Relaxed point defects in FeRh6B3 (Cm)

Each is one defect in a periodic cell, named by the atoms that it adds and removes. Nearby atoms may have rearranged, and its site needn't be the most stable one. Unless it was free, the lattice is the bulk crystal's, which may come from another functional.

One Fe vacancy (B18Fe5Rh36, net moment 26.1 μB), relaxed in r2SCAN:
59
Lattice="6.4337 -3.725 4.7525 -0.0158 7.45 4.7493 -6.4653 -3.725 4.7462" pbc="T T T"
Rh 0.662 0.157 2.451
B 1.672 -1.543 3.282
B -1.192 -0.064 3.46
B 1.794 1.658 3.471
Rh 3.665 -2.325 3.927
Rh -2.737 -1.435 3.95
Rh -2.635 1.401 3.885
Rh 1.294 3.685 3.909
Rh 2.239 -0.012 4.691
Fe -0.045 1.395 4.747
Rh -1.371 -3.723 4.801
Fe 0.009 -1.349 4.792
Rh -1.355 3.75 4.773
Fe -0.039 6.112 4.811
B 4.199 -1.628 5.835
B -2.266 2.134 5.835
B 0.467 3.699 5.846
B 0.479 -3.721 5.861
B -2.314 -2.132 5.88
B 4.182 1.593 5.909
Rh -1.835 -0.009 6.136
Rh -4.3 1.389 6.209
Rh 2.099 5.052 6.221
Rh 4.499 -3.733 6.277
Rh 2.096 -2.362 6.288
Rh -4.393 -1.385 6.285
Rh 2.118 2.301 6.26
Rh -3.046 -3.727 7.048
Rh -2.978 3.711 7.045
Rh -0.608 -5.101 7.077
Rh -0.568 -2.287 7.128
Rh 3.542 -0.067 7.052
Rh 0.773 -0.002 7.127
Rh -0.55 2.305 7.112
Rh -0.535 5.174 7.128
B -1.164 -0.019 8.099
B -4.73 2.066 8.113
B 1.629 -5.824 8.245
B 1.732 -1.64 8.193
B 1.717 1.678 8.195
Rh 1.263 -3.681 8.693
Rh -2.659 -1.432 8.706
Rh -2.702 1.36 8.664
Rh 3.794 2.345 8.663
Rh 1.275 3.718 8.685
Rh 2.267 0.02 9.391
Rh -4.214 3.656 9.394
Rh -0.11 -6.08 9.518
Fe -0.037 -1.311 9.547
Fe -0.056 1.327 9.525
Rh -1.373 -3.708 9.561
B 0.451 -3.751 10.628
B 4.112 1.604 10.612
B -2.34 2.124 10.574
Rh -1.888 -0.008 10.976
Rh 2.068 2.318 11.06
Rh 0.724 -0.003 11.834
Rh -0.514 -2.365 11.873
B -1.186 0.119 12.931
